Relaxed structures: Fm-3m Ni(111) on Fm-3m Au(111)

4 cells of Ni(111) on 3 of Au(111), with [1-10] along [1-21]; the film is strained by +2.6% and +2.6% in the plane and −2.9% along its normal. The learned potential PET-MAD placed the film on the substrate, for up to three pairs of terminations. DFT then relaxed up to 6 Å on each side of the interface, with the rest of the substrate held and the rest of the film rigid, and the same atoms of each slab alone.

The interface (Au15Ni24), relaxed in r2SCAN+rVV10:
39
Lattice="0 5.0357 0 -4.361 -2.5178 0 0 0 35.84" pbc="T T F"
Au -4.359 -0.842 7.125
Au -2.906 1.676 7.125
Au -1.452 4.194 7.125
Au -2.907 -0.004 9.553
Au -1.454 2.514 9.553
Au 0 5.032 9.553
Au -2.907 -1.679 11.924
Au -1.454 0.839 11.924
Au 0 3.357 11.924
Au -4.358 -0.81 14.284
Au -1.47 -0.843 14.283
Au -2.886 1.674 14.284
Au -4.356 -2.505 16.57
Au -2.898 0.017 16.732
Au -1.446 2.534 16.723
Ni -2.153 -1.228 18.954
Ni -4.341 0.038 18.953
Ni -2.155 1.291 18.952
Ni -4.332 -2.479 19.052
Ni -3.6 -1.208 20.93
Ni -1.435 0.038 20.926
Ni -3.601 1.289 20.926
Ni -1.426 2.556 20.905
Ni -2.875 0.044 22.898
Ni -0.696 1.303 22.891
Ni -2.876 2.561 22.891
Ni -0.696 3.819 22.892
Ni -4.327 -2.47 24.875
Ni -2.147 -1.211 24.875
Ni -4.327 0.048 24.875
Ni -2.147 1.307 24.875
Ni -3.6 -1.211 26.819
Ni -1.42 0.048 26.819
Ni -3.6 1.307 26.819
Ni -1.42 2.565 26.819
Ni -2.874 0.048 28.764
Ni -0.693 1.307 28.764
Ni -2.874 2.566 28.764
Ni -0.693 3.824 28.764

The strained slab of Fm-3m Ni(111) alone (Ni24), relaxed in r2SCAN+rVV10:
24
Lattice="0 5.0357 0 -4.361 -2.5178 0 0 0 23.04" pbc="T T F"
Ni -4.331 -2.477 6.603
Ni -2.151 -1.218 6.603
Ni -4.331 0.041 6.603
Ni -2.151 1.3 6.603
Ni -3.605 -1.218 8.547
Ni -1.424 0.041 8.547
Ni -3.605 1.3 8.547
Ni -1.424 2.559 8.547
Ni -2.875 0.046 10.513
Ni -0.695 1.304 10.513
Ni -2.875 2.563 10.513
Ni -0.695 3.822 10.513
Ni -4.331 -2.476 12.492
Ni -2.151 -1.217 12.492
Ni -4.331 0.042 12.492
Ni -2.151 1.301 12.492
Ni -3.604 -1.217 14.437
Ni -1.424 0.042 14.437
Ni -3.604 1.301 14.437
Ni -1.424 2.559 14.437
Ni -2.877 0.042 16.381
Ni -0.697 1.301 16.381
Ni -2.877 2.56 16.381
Ni -0.697 3.818 16.381
